Relaxed point defects in MgAl2C2 (P-3m1)

Each is one defect in a periodic cell, named by the atoms that it adds and removes. Nearby atoms may have rearranged, and its site needn't be the most stable one. Unless it was free, the lattice is the bulk crystal's, which may come from another functional.

C in place of one Al atom (Al35C37Mg18, charge +1), loosely relaxed in r2SCAN:
90
Lattice="10.1181 0 0 5.0591 8.7625 0 0 0 11.5696" pbc="T T T"
Mg 3.347 0.017 0.054
Mg 6.774 0.018 0.057
Mg 10.12 5.814 0.055
C 10.116 1.947 1.149
C 5.056 4.865 1.544
C 3.339 1.931 1.609
C 6.777 1.929 1.611
C 11.774 4.847 1.608
C 8.457 4.851 1.607
C 6.742 7.818 1.605
C 10.117 7.788 1.584
C 13.493 7.822 1.609
Al 1.54 1.065 1.975
Al 8.582 1.062 1.981
Al 10.122 3.723 1.977
Al 3.375 3.897 2.009
Al 6.747 3.897 2.013
Al 5.061 6.816 2.011
Al 5.061 0.984 2.06
Al 8.428 6.815 2.053
Al 11.814 6.814 2.059
Al 3.3 1.987 3.734
Al 6.817 1.983 3.737
Al 8.436 4.795 3.735
Al 11.804 4.788 3.735
Al 6.685 7.831 3.733
Al 10.12 7.793 3.747
Al 13.556 7.832 3.735
Al 5.06 4.87 3.754
C 1.344 1.191 4.116
C 8.783 1.18 4.134
C 10.121 1.951 4.133
C 10.132 3.495 4.125
C 5.065 0.98 4.227
C 3.388 3.905 4.233
C 6.741 3.907 4.226
C 5.066 6.811 4.229
C 8.439 6.823 4.235
C 11.81 6.823 4.228
Mg 10.119 0.003 5.826
Mg 5.058 2.905 5.757
Mg 8.436 2.92 5.825
Mg 11.803 2.923 5.83
Mg 6.763 5.854 5.759
Mg 13.476 5.851 5.758
Mg 10.115 5.949 5.892
Mg 8.523 8.705 5.892
Mg 11.717 8.71 5.894
C 3.369 1.94 7.321
C 6.744 1.941 7.323
C 10.116 1.945 7.341
C 8.433 4.866 7.323
C 11.797 4.867 7.322
C 6.747 7.788 7.324
C 13.484 7.789 7.323
C 5.056 4.866 7.361
C 10.116 7.787 7.374
Al 1.689 0.974 7.819
Al 5.061 0.995 7.844
Al 8.433 0.975 7.82
Al 3.378 3.898 7.799
Al 6.743 3.898 7.797
Al 10.119 3.897 7.821
Al 5.061 6.813 7.799
Al 8.418 6.807 7.848
Al 11.822 6.806 7.844
Al 3.368 1.945 9.538
Al 6.751 1.945 9.538
Al 10.118 1.947 9.542
Al 5.06 4.869 9.528
Al 8.438 4.866 9.539
Al 11.799 4.866 9.539
Al 6.746 7.796 9.54
Al 13.49 7.797 9.538
Al 10.12 7.791 9.578
C 1.701 0.973 9.956
C 5.062 0.991 10.002
C 8.426 0.973 9.957
C 3.371 3.896 10
C 6.756 3.896 10.003
C 10.122 3.91 9.955
C 5.063 6.827 10
C 8.428 6.815 10.001
C 11.819 6.813 10.003
Mg 10.118 0.027 11.505
Mg 5.061 2.927 11.545
Mg 8.454 2.908 11.506
Mg 11.781 2.908 11.504
Mg 3.378 5.843 11.545
Mg 6.746 5.843 11.548

Mg in place of one C atom (Al36C35Mg19, charge +2, atomic moments summing to 0.8 μB), loosely relaxed in r2SCAN:
90
Lattice="10.1181 0 0 5.0591 8.7625 0 0 0 11.5696" pbc="T T T"
Mg 6.765 0.016 0.008
Mg 5.044 2.92 0.024
Mg 2.057 3.133 0.002
Mg 7.99 3.249 0.04
Mg 13.476 5.828 0.024
Mg 6.765 5.853 0.03
Mg 5.113 8.206 0.055
Mg 10.019 1.884 0.24
C 3.375 1.959 1.585
C 6.735 1.974 1.596
C 5.037 4.846 1.605
C 8.366 4.885 1.595
C 11.822 4.865 1.582
C 6.728 7.711 1.602
C 10.115 7.785 1.574
C 13.511 7.753 1.608
Al 1.685 0.919 2.001
Al 10.082 3.921 2.003
Al 8.436 6.815 2.045
Al 11.797 6.815 2.05
Al 8.376 0.934 2.14
Al 5.057 0.963 2.05
Al 3.394 3.908 2.122
Al 6.688 3.923 2.152
Al 5.055 6.738 2.155
Al 3.348 1.931 3.76
Al 6.712 1.948 3.82
Al 10.07 1.922 3.845
Al 8.421 4.878 3.777
Al 11.783 4.858 3.765
Al 6.749 7.768 3.774
Al 10.114 7.786 3.76
Al 13.476 7.752 3.818
Al 5.037 4.849 3.88
C 1.656 0.965 4.172
C 5.039 0.97 4.233
C 10.101 3.875 4.178
C 8.443 6.821 4.241
C 11.788 6.803 4.238
C 8.39 0.946 4.276
C 3.349 3.881 4.257
C 6.741 3.896 4.273
C 5.059 6.804 4.275
Mg 1.709 2.937 5.787
Mg 5.025 2.892 5.835
Mg 8.398 2.958 5.806
Mg 13.461 5.824 5.836
Mg 6.764 5.853 5.825
Mg 10.127 5.902 5.792
Mg 5.076 8.715 5.805
Mg 8.483 8.741 5.788
Mg 11.781 8.743 5.8
C 3.395 1.949 7.341
C 10.136 1.96 7.314
C 8.428 4.879 7.341
C 11.819 4.885 7.345
C 6.754 7.783 7.337
C 10.135 7.796 7.346
C 6.765 1.952 7.379
C 5.056 4.867 7.366
C 13.505 7.801 7.378
Al 1.722 0.968 7.772
Al 5.085 0.975 7.828
Al 8.45 0.983 7.757
Al 3.381 3.898 7.824
Al 6.744 3.907 7.823
Al 10.129 3.934 7.771
Al 5.07 6.813 7.823
Al 8.454 6.831 7.813
Al 11.82 6.836 7.831
Al 10.155 1.971 9.4
Al 3.393 1.937 9.517
Al 6.777 1.949 9.54
Al 5.062 4.872 9.538
Al 8.453 4.891 9.507
Al 11.804 4.889 9.518
Al 6.773 7.803 9.511
Al 10.138 7.799 9.546
Al 13.507 7.818 9.542
C 1.701 0.99 9.974
C 5.088 0.986 10.005
C 3.391 3.907 9.998
C 6.747 3.924 9.989
C 10.132 3.904 9.979
C 5.084 6.806 9.99
C 8.455 6.833 9.998
C 11.83 6.836 10.009
C 8.5 1.017 10.097
Mg 3.4 0.003 11.548
Mg 10.131 5.856 11.549

Mg in place of one C atom (Al36C35Mg19, charge +4), loosely relaxed in r2SCAN:
90
Lattice="10.1181 0 0 5.0591 8.7625 0 0 0 11.5696" pbc="T T T"
Mg 2.153 3.194 0.001
Mg 7.966 3.192 0.002
Mg 5.057 8.216 0.007
Mg 10.123 1.942 0.105
C 3.377 1.989 1.566
C 6.735 1.99 1.564
C 5.058 4.866 1.602
C 8.393 4.857 1.583
C 11.843 4.852 1.567
C 6.718 7.758 1.585
C 10.113 7.784 1.558
C 13.522 7.757 1.572
Al 5.062 0.96 2.036
Al 8.434 6.816 2.031
Al 11.796 6.822 2.034
Al 1.798 0.906 2.082
Al 8.327 0.913 2.08
Al 3.426 3.927 2.137
Al 6.698 3.93 2.138
Al 10.117 4.029 2.08
Al 5.065 6.755 2.142
Al 10.115 7.786 3.74
Al 3.395 1.961 3.799
Al 6.722 1.961 3.802
Al 8.409 4.883 3.797
Al 11.828 4.882 3.801
Al 6.747 7.762 3.797
Al 13.491 7.762 3.799
Al 10.12 1.95 3.922
Al 5.06 4.868 3.877
C 1.688 0.977 4.155
C 5.062 0.968 4.218
C 8.437 0.979 4.16
C 10.122 3.896 4.157
C 8.442 6.823 4.227
C 11.8 6.824 4.222
C 3.377 3.898 4.271
C 6.748 3.898 4.273
C 5.063 6.818 4.273
Mg 1.766 2.966 5.819
Mg 8.351 2.964 5.817
Mg 6.748 5.845 5.847
Mg 10.113 5.923 5.797
Mg 5.058 8.67 5.817
Mg 8.497 8.719 5.796
Mg 11.735 8.72 5.795
Mg 5.058 2.92 5.851
Mg 13.49 5.843 5.851
C 10.113 1.944 7.288
C 10.114 7.786 7.333
C 13.488 7.784 7.349
C 3.366 1.943 7.35
C 6.742 1.945 7.352
C 5.055 4.864 7.354
C 8.428 4.866 7.353
C 11.798 4.864 7.352
C 6.741 7.784 7.351
Al 1.701 0.963 7.734
Al 8.414 0.962 7.733
Al 10.116 3.914 7.73
Al 5.058 0.969 7.823
Al 3.379 3.899 7.834
Al 6.738 3.9 7.833
Al 5.06 6.805 7.832
Al 8.437 6.82 7.823
Al 11.799 6.818 7.823
Al 10.113 1.946 9.347
Al 3.362 1.93 9.521
Al 6.752 1.931 9.518
Al 5.057 4.866 9.526
Al 8.449 4.869 9.522
Al 11.783 4.868 9.521
Al 6.753 7.804 9.523
Al 10.117 7.789 9.526
Al 13.48 7.804 9.518
C 5.061 0.975 9.992
C 3.389 3.906 9.976
C 6.733 3.908 9.977
C 5.062 6.798 9.978
C 8.437 6.821 9.998
C 11.804 6.82 9.992
C 1.644 1.003 10.078
C 8.475 1 10.071
C 10.12 3.845 10.086
Mg 10.116 5.877 11.527
Mg 8.459 8.745 11.528
Mg 11.781 8.752 11.523
Mg 5.06 2.916 11.564
Mg 6.747 5.841 11.563
Mg 13.487 5.843 11.563

Mg in place of one C atom (Al36C35Mg19, charge -2), loosely relaxed in r2SCAN:
90
Lattice="10.1181 0 0 5.0591 8.7625 0 0 0 11.5696" pbc="T T T"
Mg 1.974 3.089 0.008
Mg 8.132 3.089 0.025
Mg 5.074 8.413 0.036
Mg 5.055 2.882 0.067
Mg 6.789 5.863 0.068
Mg 13.46 5.858 0.067
Mg 10.114 1.944 0.908
C 3.443 1.952 1.606
C 6.658 1.964 1.602
C 5.047 4.859 1.601
C 8.368 4.921 1.591
C 11.84 4.925 1.583
C 6.76 7.706 1.604
C 13.469 7.7 1.622
C 10.113 7.785 1.591
Al 1.769 0.919 2.039
Al 8.342 0.923 2.043
Al 10.105 3.996 2.043
Al 5.058 0.96 2.064
Al 3.382 3.903 2.102
Al 6.72 3.909 2.103
Al 5.06 6.782 2.107
Al 8.442 6.82 2.061
Al 11.792 6.819 2.062
Al 10.121 1.947 3.602
Al 3.375 1.935 3.781
Al 6.738 1.942 3.784
Al 5.05 4.861 3.808
Al 8.424 4.88 3.792
Al 11.793 4.876 3.786
Al 6.752 7.782 3.785
Al 10.119 7.787 3.801
Al 13.484 7.781 3.775
C 3.368 3.896 4.238
C 6.741 3.899 4.24
C 5.062 6.809 4.246
C 1.714 0.956 4.29
C 5.063 0.969 4.255
C 8.413 0.961 4.276
C 10.114 3.933 4.282
C 8.441 6.824 4.254
C 11.802 6.821 4.254
Mg 3.345 0.013 5.794
Mg 6.781 0.02 5.793
Mg 10.12 0.077 5.753
Mg 5.06 2.902 5.804
Mg 8.5 2.885 5.757
Mg 11.743 2.879 5.758
Mg 10.116 5.811 5.8
Mg 6.746 5.85 5.806
Mg 13.479 5.853 5.801
C 10.119 1.946 7.267
C 3.383 1.953 7.332
C 6.737 1.951 7.328
C 8.419 4.866 7.335
C 11.817 4.871 7.335
C 6.741 7.77 7.334
C 13.493 7.776 7.337
C 5.058 4.866 7.36
C 10.116 7.785 7.358
Al 1.664 0.989 7.822
Al 5.065 0.97 7.791
Al 8.464 0.994 7.821
Al 3.374 3.894 7.792
Al 6.751 3.893 7.793
Al 10.125 3.864 7.826
Al 5.061 6.82 7.794
Al 8.436 6.815 7.796
Al 11.806 6.821 7.795
Al 3.392 1.935 9.492
Al 6.732 1.936 9.494
Al 8.441 4.885 9.497
Al 11.806 4.892 9.495
Al 6.767 7.784 9.495
Al 10.12 7.786 9.529
Al 13.479 7.789 9.501
Al 5.063 4.868 9.55
Al 10.127 1.949 9.796
C 1.759 0.942 9.88
C 8.382 0.955 9.89
C 10.13 3.971 9.889
C 5.067 0.973 9.993
C 3.382 3.899 9.999
C 6.752 3.897 9.991
C 5.067 6.819 9.998
C 8.441 6.819 9.995
C 11.813 6.825 9.996
Mg 3.355 0.014 11.536
Mg 6.759 0.016 11.533
Mg 10.127 5.811 11.541

Mg in place of one C atom (Al36C35Mg19, charge +3, atomic moments summing to 0.4 μB), loosely relaxed in r2SCAN:
90
Lattice="10.1181 0 0 5.0591 8.7625 0 0 0 11.5696" pbc="T T T"
Mg 5.065 2.926 0.003
Mg 8.008 3.22 0.024
Mg 13.488 5.847 0.009
Mg 6.768 5.852 0.023
Mg 5.083 8.221 0.046
Mg 10.117 1.926 0.192
C 3.349 1.964 1.566
C 6.738 1.98 1.569
C 5.035 4.839 1.602
C 8.359 4.894 1.587
C 11.821 4.853 1.566
C 6.727 7.698 1.597
C 13.513 7.732 1.584
C 10.112 7.785 1.561
Al 1.725 0.865 2.048
Al 5.054 0.961 2.035
Al 10.068 3.98 2.023
Al 8.435 6.815 2.038
Al 11.791 6.812 2.035
Al 8.363 0.907 2.069
Al 3.396 3.908 2.13
Al 6.691 3.93 2.134
Al 5.062 6.728 2.143
Al 10.115 7.786 3.746
Al 3.365 1.935 3.773
Al 6.728 1.951 3.782
Al 8.407 4.885 3.781
Al 11.794 4.867 3.772
Al 6.749 7.741 3.789
Al 13.486 7.751 3.786
Al 10.119 1.942 3.887
Al 5.041 4.845 3.872
C 1.674 0.952 4.169
C 5.056 0.971 4.215
C 8.437 0.966 4.164
C 10.103 3.884 4.164
C 8.448 6.821 4.246
C 11.795 6.813 4.223
C 3.352 3.88 4.261
C 6.742 3.891 4.268
C 5.057 6.799 4.273
Mg 5.054 2.901 5.833
Mg 1.75 2.963 5.81
Mg 8.375 2.969 5.803
Mg 6.748 5.839 5.839
Mg 13.475 5.84 5.834
Mg 10.113 5.915 5.79
Mg 5.068 8.687 5.801
Mg 8.486 8.725 5.79
Mg 11.751 8.728 5.791
C 3.377 1.949 7.349
C 10.122 1.956 7.305
C 8.43 4.875 7.35
C 11.81 4.878 7.345
C 10.12 7.795 7.338
C 6.752 1.949 7.356
C 5.061 4.871 7.356
C 6.745 7.792 7.353
C 13.496 7.796 7.352
Al 1.705 0.974 7.747
Al 8.431 0.976 7.741
Al 10.124 3.925 7.749
Al 5.068 0.975 7.825
Al 3.386 3.906 7.828
Al 6.744 3.904 7.828
Al 5.063 6.814 7.828
Al 8.441 6.829 7.821
Al 11.808 6.833 7.822
Al 10.126 1.964 9.384
Al 3.376 1.94 9.52
Al 6.765 1.943 9.531
Al 5.067 4.877 9.532
Al 8.453 4.885 9.516
Al 11.796 4.889 9.512
Al 6.758 7.812 9.524
Al 10.125 7.8 9.533
Al 13.494 7.817 9.531
C 5.073 0.986 9.996
C 3.396 3.917 9.975
C 6.745 3.918 9.984
C 10.133 3.881 10.038
C 5.071 6.81 9.986
C 8.444 6.834 9.998
C 11.816 6.836 9.994
C 1.665 1.012 10.057
C 8.483 1.011 10.078
Mg 10.118 5.874 11.535
Mg 8.453 8.754 11.541
Mg 11.794 8.762 11.543
Mg 2.125 3.197 11.553

Mg in place of one C atom (Al36C35Mg19, charge +1, atomic moments summing to 1.1 μB), loosely relaxed in r2SCAN:
90
Lattice="10.1181 0 0 5.0591 8.7625 0 0 0 11.5696" pbc="T T T"
Mg 3.367 -0.001 0.004
Mg 5.057 2.906 0.046
Mg 2.112 3.163 0.043
Mg 7.998 3.168 0.046
Mg 6.762 5.844 0.036
Mg 10.117 5.819 0.01
Mg 13.473 5.842 0.037
Mg 5.058 8.242 0.064
Mg 10.11 1.928 0.212
C 3.396 1.969 1.604
C 6.716 1.973 1.604
C 5.056 4.863 1.607
C 8.397 4.874 1.604
C 11.834 4.874 1.602
C 6.734 7.746 1.61
C 13.501 7.742 1.612
C 10.113 7.786 1.581
Al 1.668 0.982 2.024
Al 8.449 0.981 2.026
Al 10.118 3.864 2.021
Al 5.061 0.966 2.06
Al 3.416 3.92 2.144
Al 6.704 3.924 2.146
Al 8.435 6.815 2.054
Al 11.798 6.818 2.056
Al 5.064 6.757 2.155
Al 3.374 1.935 3.78
Al 6.743 1.936 3.782
Al 10.119 1.944 3.828
Al 8.444 4.875 3.777
Al 11.791 4.873 3.78
Al 6.757 7.794 3.776
Al 10.118 7.786 3.768
Al 13.484 7.791 3.776
Al 5.06 4.863 3.879
C 1.698 0.971 4.247
C 5.062 0.967 4.243
C 8.427 0.971 4.247
C 10.12 3.903 4.248
C 8.443 6.823 4.243
C 11.803 6.822 4.241
C 3.37 3.895 4.262
C 6.757 3.894 4.262
C 5.065 6.821 4.268
Mg 1.702 2.931 5.788
Mg 5.058 2.888 5.827
Mg 8.416 2.935 5.788
Mg 6.775 5.861 5.816
Mg 10.118 5.88 5.789
Mg 13.464 5.857 5.821
Mg 5.061 8.738 5.79
Mg 8.459 8.745 5.789
Mg 11.781 8.745 5.785
C 10.117 1.947 7.311
C 3.381 1.949 7.351
C 6.732 1.949 7.351
C 5.056 4.865 7.367
C 8.421 4.874 7.351
C 11.81 4.873 7.351
C 6.742 7.777 7.35
C 10.116 7.785 7.353
C 13.489 7.779 7.351
Al 1.707 0.965 7.773
Al 5.061 0.964 7.823
Al 8.415 0.968 7.77
Al 3.378 3.9 7.816
Al 6.742 3.901 7.815
Al 10.119 3.921 7.772
Al 5.06 6.809 7.817
Al 8.438 6.822 7.822
Al 11.802 6.822 7.821
Al 10.118 1.955 9.383
Al 3.375 1.934 9.52
Al 6.747 1.938 9.519
Al 5.058 4.868 9.543
Al 8.442 4.873 9.52
Al 11.796 4.877 9.52
Al 6.753 7.8 9.523
Al 13.484 7.801 9.521
Al 10.117 7.788 9.556
C 1.677 0.991 9.973
C 5.066 0.978 10.009
C 8.451 0.992 9.977
C 3.388 3.904 9.999
C 6.737 3.907 9.996
C 10.124 3.89 9.974
C 5.064 6.806 9.997
C 8.434 6.82 10.007
C 11.811 6.823 10.007
Mg 6.749 0.005 11.568

Mg in place of one C atom (Al36C35Mg19, charge -1, atomic moments summing to 0.4 μB), loosely relaxed in r2SCAN:
90
Lattice="10.1181 0 0 5.0591 8.7625 0 0 0 11.5696" pbc="T T T"
Mg 5.056 2.903 0.04
Mg 13.468 5.852 0.046
Mg 5.106 8.398 0.019
Mg 6.789 5.864 0.054
Mg 10.105 1.941 0.917
C 3.394 1.942 1.595
C 6.696 1.958 1.59
C 5.034 4.841 1.599
C 8.353 4.926 1.589
C 11.821 4.897 1.585
C 6.754 7.676 1.607
C 13.478 7.709 1.606
C 10.114 7.785 1.587
Al 1.756 0.85 2.066
Al 8.328 0.886 2.102
Al 5.054 0.959 2.055
Al 3.367 3.892 2.098
Al 6.717 3.91 2.101
Al 10.067 4.022 2.062
Al 5.059 6.763 2.107
Al 8.444 6.819 2.062
Al 11.79 6.813 2.056
Al 10.118 1.954 3.655
Al 3.365 1.93 3.785
Al 6.729 1.951 3.797
Al 5.039 4.846 3.815
Al 8.41 4.886 3.808
Al 11.791 4.873 3.795
Al 6.746 7.753 3.803
Al 10.118 7.788 3.802
Al 13.489 7.755 3.798
C 5.059 0.974 4.244
C 8.407 0.951 4.249
C 3.356 3.885 4.238
C 6.735 3.897 4.243
C 11.8 6.818 4.249
C 1.706 0.943 4.27
C 10.106 3.935 4.281
C 5.059 6.791 4.25
C 8.443 6.823 4.262
Mg 3.347 0.011 5.8
Mg 6.778 0.016 5.805
Mg 10.125 0.066 5.772
Mg 5.054 2.901 5.81
Mg 8.492 2.9 5.777
Mg 11.755 2.891 5.778
Mg 6.737 5.841 5.823
Mg 10.117 5.818 5.805
Mg 13.482 5.841 5.813
C 3.388 1.956 7.329
C 6.745 1.954 7.329
C 10.123 1.952 7.258
C 8.423 4.871 7.333
C 11.821 4.877 7.333
C 6.744 7.78 7.332
C 13.499 7.787 7.335
C 5.06 4.87 7.359
C 10.122 7.789 7.352
Al 1.666 0.998 7.823
Al 5.071 0.973 7.791
Al 8.472 1.001 7.826
Al 3.378 3.898 7.795
Al 6.754 3.897 7.794
Al 10.129 3.869 7.824
Al 5.064 6.826 7.796
Al 8.441 6.823 7.791
Al 11.812 6.829 7.794
Al 3.4 1.937 9.486
Al 6.741 1.942 9.497
Al 5.067 4.875 9.541
Al 8.444 4.897 9.483
Al 11.808 4.902 9.485
Al 6.773 7.789 9.487
Al 10.127 7.794 9.524
Al 13.485 7.795 9.502
Al 10.132 1.956 9.791
C 1.761 0.952 9.89
C 8.396 0.963 9.913
C 10.132 3.976 9.892
C 5.074 0.98 9.993
C 3.387 3.905 9.993
C 6.755 3.906 9.988
C 5.073 6.823 9.993
C 8.447 6.828 9.99
C 11.819 6.832 9.995
Mg 3.366 0.012 11.52
Mg 6.765 0.016 11.524
Mg 1.964 3.099 11.527
Mg 10.125 5.827 11.524
Mg 8.149 3.139 11.563

Al in place of one C atom (Al37C35Mg18, charge -1), loosely relaxed in r2SCAN:
90
Lattice="10.1181 0 0 5.0591 8.7625 0 0 0 11.5696" pbc="T T T"
Mg 5.057 2.896 0.046
Mg 1.952 3.075 0.021
Mg 8.16 3.069 0.023
Mg 6.774 5.856 0.046
Mg 13.468 5.854 0.046
Mg 5.061 8.45 0.026
Al 10.116 1.946 1.09
C 3.44 1.961 1.595
C 6.671 1.967 1.593
C 5.053 4.863 1.594
C 8.373 4.917 1.581
C 11.85 4.918 1.587
C 6.759 7.711 1.586
C 13.473 7.711 1.597
C 10.116 7.787 1.577
Al 1.825 0.892 2.039
Al 8.295 0.894 2.037
Al 10.115 4.058 2.04
Al 8.443 6.822 2.049
Al 5.06 0.965 2.052
Al 3.396 3.909 2.096
Al 6.72 3.912 2.093
Al 5.062 6.782 2.094
Al 11.796 6.821 2.051
Al 10.12 1.949 3.659
Al 3.388 1.947 3.784
Al 6.732 1.951 3.782
Al 5.057 4.866 3.813
Al 8.42 4.884 3.786
Al 11.812 4.883 3.785
Al 6.752 7.772 3.784
Al 10.12 7.79 3.809
Al 13.488 7.774 3.781
C 1.714 0.96 4.227
C 8.415 0.964 4.224
C 3.376 3.899 4.241
C 6.747 3.901 4.238
C 10.12 3.931 4.226
C 5.064 6.813 4.239
C 5.064 0.974 4.253
C 8.441 6.824 4.25
C 11.807 6.823 4.252
Mg 3.336 0.017 5.812
Mg 6.786 0.021 5.809
Mg 10.12 0.063 5.764
Mg 5.059 2.905 5.808
Mg 8.488 2.894 5.767
Mg 11.751 2.89 5.769
Mg 6.753 5.849 5.81
Mg 10.117 5.801 5.814
Mg 13.481 5.851 5.808
C 10.116 1.945 7.168
C 3.372 1.95 7.338
C 6.741 1.948 7.335
C 8.424 4.863 7.336
C 11.807 4.863 7.338
C 6.739 7.781 7.335
C 13.491 7.783 7.337
C 5.056 4.865 7.359
C 10.115 7.784 7.353
Al 1.627 1.011 7.834
Al 5.061 0.972 7.792
Al 8.494 1.012 7.832
Al 10.122 3.823 7.835
Al 3.371 3.894 7.794
Al 6.75 3.892 7.793
Al 5.059 6.821 7.794
Al 8.433 6.815 7.795
Al 11.806 6.817 7.794
Al 3.383 1.937 9.495
Al 6.735 1.937 9.495
Al 5.059 4.868 9.545
Al 8.436 4.878 9.497
Al 11.803 4.881 9.495
Al 6.758 7.786 9.496
Al 10.117 7.786 9.504
Al 13.478 7.787 9.497
C 1.737 0.95 9.905
C 8.39 0.954 9.908
C 10.124 3.953 9.905
C 5.063 0.971 9.987
Al 10.12 1.948 9.96
C 3.379 3.898 10.004
C 6.748 3.897 9.998
C 5.063 6.819 9.998
C 8.439 6.82 9.987
C 11.805 6.822 9.989
Mg 10.119 5.851 11.506
Mg 8.445 8.756 11.504
Mg 11.787 8.754 11.504

One Mg vacancy (Al72C72Mg35, charge -2), relaxed in r2SCAN:
179
Lattice="10.1181 -5.8417 -5.7848 0 11.6834 -5.7848 10.1181 5.8417 5.7848" pbc="T T T"
Al 10.118 3.983 -9.647
Al 8.508 6.771 -9.647
Al 11.727 6.771 -9.647
Al 10.118 1.992 -7.847
Al 8.42 4.861 -7.845
Al 11.816 4.862 -7.845
Al 6.784 7.766 -7.847
Al 10.118 7.802 -7.846
Al 13.452 7.766 -7.847
C 8.44 0.98 -7.358
C 11.795 0.98 -7.358
C 5.068 6.821 -7.358
C 15.168 6.821 -7.358
C 6.745 9.726 -7.358
C 13.49 9.726 -7.358
C 10.118 -1.969 -7.339
C 6.726 3.884 -7.325
C 10.118 3.912 -7.334
C 13.509 3.884 -7.325
C 8.446 6.807 -7.334
C 11.789 6.807 -7.334
C 3.353 9.748 -7.339
C 16.883 9.748 -7.339
C 10.118 9.758 -7.325
Mg 8.447 -2.948 -5.785
Mg 6.749 -0.007 -5.785
Mg 10.118 0.019 -5.803
Mg 5.059 2.921 -5.785
Mg 8.438 2.934 -5.798
Mg 11.798 2.934 -5.798
Mg 3.368 5.848 -5.785
Mg 6.76 5.84 -5.798
Mg 10.118 5.842 -5.834
Mg 13.476 5.84 -5.798
Mg 1.67 8.79 -5.785
Mg 5.076 8.753 -5.802
Mg 8.44 8.751 -5.798
Mg 11.796 8.75 -5.798
Mg 15.16 8.753 -5.803
C 10.118 -3.821 -4.176
C 8.424 -0.959 -4.218
C 11.811 -0.959 -4.217
C 6.749 1.949 -4.221
C 10.118 1.948 -4.22
C 13.486 1.949 -4.221
C 5.063 4.87 -4.221
C 8.431 4.867 -4.216
C 11.804 4.867 -4.216
C 15.172 4.87 -4.221
C 3.382 7.774 -4.218
C 6.747 7.787 -4.22
C 10.118 7.788 -4.216
C 13.489 7.787 -4.22
C 16.854 7.774 -4.218
C 1.75 10.672 -4.176
C 5.076 10.707 -4.218
C 8.432 10.704 -4.222
C 11.804 10.704 -4.222
C 15.16 10.707 -4.218
C 18.485 10.672 -4.176
Al 6.747 -1.954 -3.759
Al 13.489 -1.953 -3.759
Al 5.066 0.973 -3.762
Al 8.431 0.98 -3.758
Al 11.804 0.98 -3.758
Al 15.169 0.973 -3.762
Al 3.376 3.901 -3.762
Al 6.748 3.896 -3.76
Al 10.118 3.898 -3.762
Al 13.488 3.896 -3.76
Al 16.86 3.901 -3.762
Al 1.682 6.819 -3.759
Al 5.065 6.811 -3.758
Al 8.434 6.813 -3.762
Al 11.801 6.813 -3.762
Al 15.171 6.811 -3.758
Al 18.554 6.819 -3.759
Al 6.751 9.732 -3.758
Al 10.118 9.733 -3.76
Al 13.484 9.732 -3.758
Al 5.053 12.658 -3.759
Al 8.427 12.65 -3.762
Al 11.808 12.65 -3.762
Al 15.182 12.658 -3.759
Al 10.118 -1.914 -3.749
Al 3.401 9.719 -3.749
Al 16.834 9.719 -3.749
Al 5.053 -0.975 -2.026
Al 8.427 -0.967 -2.023
Al 11.808 -0.967 -2.023
Al 15.183 -0.975 -2.026
Al 3.401 1.964 -2.036
Al 6.751 1.951 -2.027
Al 10.118 1.951 -2.025
Al 13.484 1.951 -2.027
Al 16.834 1.964 -2.036
Al 1.682 4.864 -2.026
Al 5.065 4.872 -2.027
Al 8.434 4.87 -2.024
Al 11.801 4.87 -2.024
Al 15.171 4.872 -2.027
Al 18.554 4.864 -2.026
Al 3.376 7.782 -2.024
Al 6.748 7.787 -2.025
Al 10.118 7.786 -2.024
Al 13.488 7.787 -2.025
Al 16.86 7.782 -2.024
Al 5.066 10.71 -2.023
Al 8.431 10.703 -2.027
Al 11.804 10.703 -2.027
Al 15.169 10.71 -2.023
Al 6.747 13.637 -2.026
Al 10.118 13.598 -2.036
Al 13.489 13.637 -2.026
C 1.75 1.011 -1.609
C 5.076 0.976 -1.568
C 8.432 0.979 -1.564
C 11.804 0.979 -1.564
C 15.16 0.976 -1.567
C 18.485 1.012 -1.609
C 3.382 3.909 -1.568
C 6.747 3.896 -1.566
C 10.118 3.895 -1.569
C 13.489 3.896 -1.566
C 16.854 3.909 -1.568
C 5.064 6.814 -1.564
C 8.431 6.816 -1.569
C 11.804 6.816 -1.569
C 15.172 6.814 -1.564
C 6.749 9.734 -1.564
C 10.118 9.735 -1.566
C 13.486 9.734 -1.564
C 8.424 12.642 -1.568
C 11.811 12.642 -1.568
C 10.118 15.504 -1.609
Mg 3.341 0 -0.001
Mg 6.737 0 0
Mg 10.118 0 0
Mg 13.498 0 0
Mg 16.893 0 0
Mg 1.671 2.894 0
Mg 5.076 2.93 0.017
Mg 8.44 2.933 0.013
Mg 11.796 2.933 0.013
Mg 15.16 2.93 0.017
Mg 3.368 5.835 0
Mg 6.76 5.843 0.013
Mg 10.118 5.841 0.049
Mg 13.476 5.843 0.013
Mg 8.438 8.749 0.013
Mg 11.798 8.749 0.012
Mg 5.059 8.762 0
Mg 6.749 11.69 0
Mg 10.118 11.664 0.017
Mg 8.447 14.631 0
C 10.118 1.925 1.54
C 8.446 4.876 1.548
C 11.789 4.876 1.549
C 6.726 7.799 1.54
C 10.118 7.771 1.549
C 13.509 7.799 1.54
C 3.353 1.935 1.554
C 16.882 1.935 1.554
C 6.745 1.957 1.573
C 13.49 1.957 1.573
C 5.068 4.862 1.573
C 15.168 4.862 1.573
C 8.44 10.703 1.573
C 11.795 10.704 1.573
C 10.118 13.652 1.554
Al 6.784 3.917 2.062
Al 10.117 3.881 2.06
Al 13.452 3.917 2.062
Al 8.42 6.822 2.06
Al 11.816 6.822 2.06
Al 10.118 9.691 2.062
Al 8.508 4.913 3.862
Al 11.728 4.912 3.861
Al 10.118 7.701 3.861
